Relaxed crystal structures

NiAlCrO4 (Imma), relaxed in r2SCAN+U:
{"group": "Imma", "cell": {"a": 5.709, "b": 6.013, "c": 8.033}, "sites": [["Al", "4c", 0.25, 0.25, 0.25], ["Cr", "4a", 0, 0, 0], ["Ni", "4e", 0, 0.25, 0.6374], ["O", "8h", 0, 0.0398, 0.2456], ["O", "8i", 0.229, 0.25, 0.0125]]}

MgNiMnO4 (Imma), relaxed in r2SCAN+U:
{"group": "Imma", "cell": {"a": 5.833, "b": 5.818, "c": 8.454}, "sites": [["Ni", "4c", 0.25, 0.25, 0.25], ["Mn", "4a", 0, 0, 0], ["Mg", "4e", 0, 0.25, 0.6379], ["O", "8h", 0, 0.0132, 0.2221], ["O", "8i", 0.2205, 0.25, 0.0009]]}

MgNiGeO4 (Imma), relaxed in r2SCAN+U:
{"group": "Imma", "cell": {"a": 5.808, "b": 5.851, "c": 8.236}, "sites": [["Ni", "4c", 0.25, 0.25, 0.25], ["Mg", "4a", 0, 0, 0], ["Ge", "4e", 0, 0.25, 0.6227], ["O", "8h", 0, -0.0024, 0.251], ["O", "8i", 0.2488, 0.25, 0]]}

MgNiSiO4 (Imma), relaxed in HSE06:
{"group": "Imma", "cell": {"a": 5.661, "b": 5.725, "c": 8.043}, "sites": [["Ni", "4c", 0.25, 0.25, 0.25], ["Mg", "4a", 0, 0, 0], ["Si", "4e", 0, 0.25, 0.6225], ["O", "8h", 0, -0.0142, 0.2574], ["O", "8i", 0.2603, 0.25, -0.0052]]}

MgNiSiO4 (Pnma), relaxed in r2SCAN+U:
{"group": "Pnma", "cell": {"a": 10.207, "b": 5.944, "c": 4.739}, "sites": [["Mg", "4c", 0.2246, 0.25, 0.4883], ["Ni", "4a", 0, 0, 0], ["Si", "4c", 0.407, 0.25, 0.9243], ["O", "4c", 0.0551, 0.25, 0.7188], ["O", "4c", 0.4065, 0.25, 0.266], ["O", "8d", 0.1627, 0.5319, 0.2754]]}

MgNiSiO4 (Imma), relaxed in r2SCAN+U:
{"group": "Imma", "cell": {"a": 5.672, "b": 11.495, "c": 8.199}, "sites": [["Mg", "4a", 0, 0, 0], ["Mg", "4e", 0, 0.25, 0.9745], ["Ni", "8g", 0.25, 0.1251, 0.25], ["Si", "8h", 0, 0.121, 0.6152], ["O", "4e", 0, 0.25, 0.2231], ["O", "4e", 0, 0.25, 0.7166], ["O", "8h", 0, 0.9873, 0.2549], ["O", "16j", 0.2593, 0.1234, 0.9941]]}

MgNiSiO4 (P4122), relaxed in r2SCAN+U:
{"group": "P4_122", "cell": {"a": 5.696, "c": 8.057}, "sites": [["Ni", "4a", 0, 0.2486, 0], ["Mg", "4b", 0.5, 0.2465, 0], ["Si", "4c", 0.2512, 0.2512, 0.375], ["O", "8d", -0.0132, 0.2507, 0.7437], ["O", "8d", 0.2512, 0.5114, 0.0059]]}
